Relaxed surfaces of NC19 (P-1)

Miller indices refer to the conventional cell with roughly a = 12.2 Å, b = 17.0 Å, c = 6.1 Å, alpha = 35.6°, beta = 78.4°, gamma = 90.0°. A slab's termination, or an adsorbate's site, needn't be the most stable one. Unless it was free, the lattice is the bulk crystal's, which may come from another functional.

A (121) slab (152 C and 8 N atoms), relaxed in r2SCAN+rVV10 with the first 58 atoms held:
160
Lattice="10.0793 0 0 -3.9703 11.8493 0 0 0 24.5874" pbc="T T F"
C 0.663 10.025 10.269
C 5.712 10.034 10.285
C 3.029 0.496 10.463
C 8.079 0.494 10.472
C 7.281 1.648 10.566
C 2.224 1.652 10.557
C 0.623 3.967 10.745
C 5.674 3.988 10.757
C -0.171 5.138 10.863
C 4.879 5.144 10.851
C -1.767 7.451 11.046
C 3.279 7.452 11.049
C -2.573 8.622 11.14
C 2.473 8.614 11.142
C 0.868 10.94 11.333
C 5.908 10.946 11.343
C 4.036 0.247 11.43
N 9.063 0.242 11.434
C 2.428 2.571 11.626
C 7.474 2.572 11.627
C 1.626 3.734 11.724
C 6.686 3.719 11.717
C 0.031 6.043 11.92
N 5.086 6.057 11.902
C -0.764 7.199 12.012
C 4.281 7.206 12.005
C -2.378 9.543 12.194
C 2.675 9.529 12.197
C -3.175 10.704 12.293
C 1.87 10.693 12.294
C 9.284 1.146 12.49
C 4.239 1.156 12.49
C 3.434 2.32 12.586
C 8.488 2.306 12.59
C 1.828 4.643 12.779
C 6.873 4.651 12.772
N 1.024 5.793 12.882
C 6.078 5.807 12.864
C -0.577 8.13 13.067
C 4.483 8.115 13.06
C -1.365 9.277 13.157
C 3.681 9.278 13.158
N -2.954 11.608 13.349
C 0.201 0.903 13.44
C 2.073 11.603 13.354
C 5.241 0.91 13.451
C 3.636 3.236 13.641
C 8.682 3.228 13.644
C 2.83 4.398 13.735
C 7.876 4.399 13.738
C 1.23 6.705 13.932
C 6.28 6.711 13.921
C 0.435 7.862 14.027
C 5.486 7.883 14.039
C -1.172 10.202 14.218
C 3.885 10.198 14.227
C -1.969 11.355 14.312
C 3.08 11.354 14.32
C 3.32 2.701 6.765
C 8.362 2.705 6.788
C 1.498 11.751 6.777
C 2.608 3.715 6.852
C 7.67 3.722 6.858
C 5.895 6.286 7.042
C 0.81 6.205 7.055
C 5.19 7.296 7.134
N 0.097 7.234 7.152
C -1.529 9.703 7.347
C 3.367 9.845 7.312
C 2.561 10.949 7.335
C -2.223 10.722 7.441
C 5.197 1.068 7.531
N 0.043 1.202 7.586
C 4.351 2.244 7.578
C -0.696 2.299 7.661
C 2.662 4.713 7.821
C 7.707 4.732 7.818
C 1.869 5.872 7.942
C 6.911 5.884 7.901
C 0.286 8.162 8.144
C 5.221 8.289 8.101
C -0.514 9.316 8.215
C 4.408 9.463 8.197
C -2.17 11.705 8.418
C 0.984 1.013 8.516
C 2.932 11.736 8.514
C 6.118 1.02 8.613
C 4.499 3.243 8.672
C -0.563 3.297 8.714
C 3.692 4.424 8.786
C -1.365 4.466 8.802
C 2.079 6.776 9.011
C 7.081 6.818 8.982
C 1.279 7.94 9.113
C 6.261 7.987 9.077
C -0.337 10.262 9.287
C 4.707 10.291 9.313
C -1.148 11.431 9.386
C 3.924 11.442 9.43
C 1.219 1.903 9.595
C 6.284 1.925 9.628
C 0.423 3.059 9.689
C 5.474 3.078 9.694
C -1.176 5.391 9.878
C 3.884 5.363 9.871
C 3.083 6.527 9.977
C -1.986 6.554 9.964
C 1.469 8.863 10.176
C 6.503 8.87 10.173
C 0.416 1.801 14.517
C 5.433 1.843 14.527
C -0.39 2.971 14.615
C 4.628 3.013 14.625
C 3.035 5.303 14.793
C 8.079 5.307 14.815
C 2.223 6.438 14.863
C 7.275 6.467 14.906
C 0.628 8.774 15.069
C 5.679 8.794 15.094
C -0.156 9.934 15.175
C 4.883 9.949 15.191
C 2.246 0.375 15.4
C 7.245 0.429 15.401
C 1.43 1.54 15.501
C 6.432 1.605 15.509
C -0.191 3.886 15.694
C 4.811 3.958 15.695
C -1 5.051 15.794
C 4.011 5.138 15.801
C 2.391 7.348 15.878
C 7.456 7.393 15.983
C 1.617 8.491 15.988
C 6.655 8.559 16.074
C 0.165 10.764 16.29
C 5.111 10.841 16.273
C 3.302 0.066 16.373
C 8.267 0.152 16.368
C 1.61 2.457 16.574
C 6.605 2.559 16.59
C 0.819 3.609 16.668
C 5.802 3.722 16.662
C -0.832 5.984 16.878
C 4.177 6.118 16.877
C 3.339 7.295 16.941
C -1.625 7.13 16.969
C 2.014 9.281 17.144
C 6.782 9.553 17.132
C 1.211 10.405 17.181
N 6.049 10.652 17.205
C 3.331 1.059 17.342
C 8.312 1.139 17.34
C 2.627 2.068 17.443
C 7.624 2.16 17.451
N 5.943 4.678 17.638
C 0.884 4.581 17.656
C 0.179 5.587 17.741
C 5.242 5.705 17.724
C 3.099 8.486 17.685
C -1.588 8.13 17.941
C -2.282 9.144 18.01
